Relaxed surfaces of Ta2BN (Cmcm)

Miller indices refer to the conventional cell with roughly a = 3.2 Å, b = 17.8 Å, c = 3.1 Å. A slab's termination, or an adsorbate's site, needn't be the most stable one. Unless it was free, the lattice is the bulk crystal's, which may come from another functional.

A (010) slab (4 B, 4 N and 8 Ta atoms), relaxed in r2SCAN:
16
Lattice="3.1052 0 0 0 3.1489 0 0 0 30.8063" pbc="T T F"
N 0.776 0 7.414
Ta 2.329 1.574 7.789
Ta 0.776 0 9.655
B 2.329 1.574 10.432
B 0.776 1.574 11.434
Ta 2.329 0 12.236
Ta 0.776 1.574 14.149
N 2.329 0 14.442
N 0.776 1.574 16.365
Ta 2.329 0 16.658
Ta 0.776 1.574 18.571
B 2.329 0 19.372
B 0.776 0 20.374
Ta 2.329 1.574 21.151
Ta 0.776 0 23.017
N 2.329 1.574 23.392
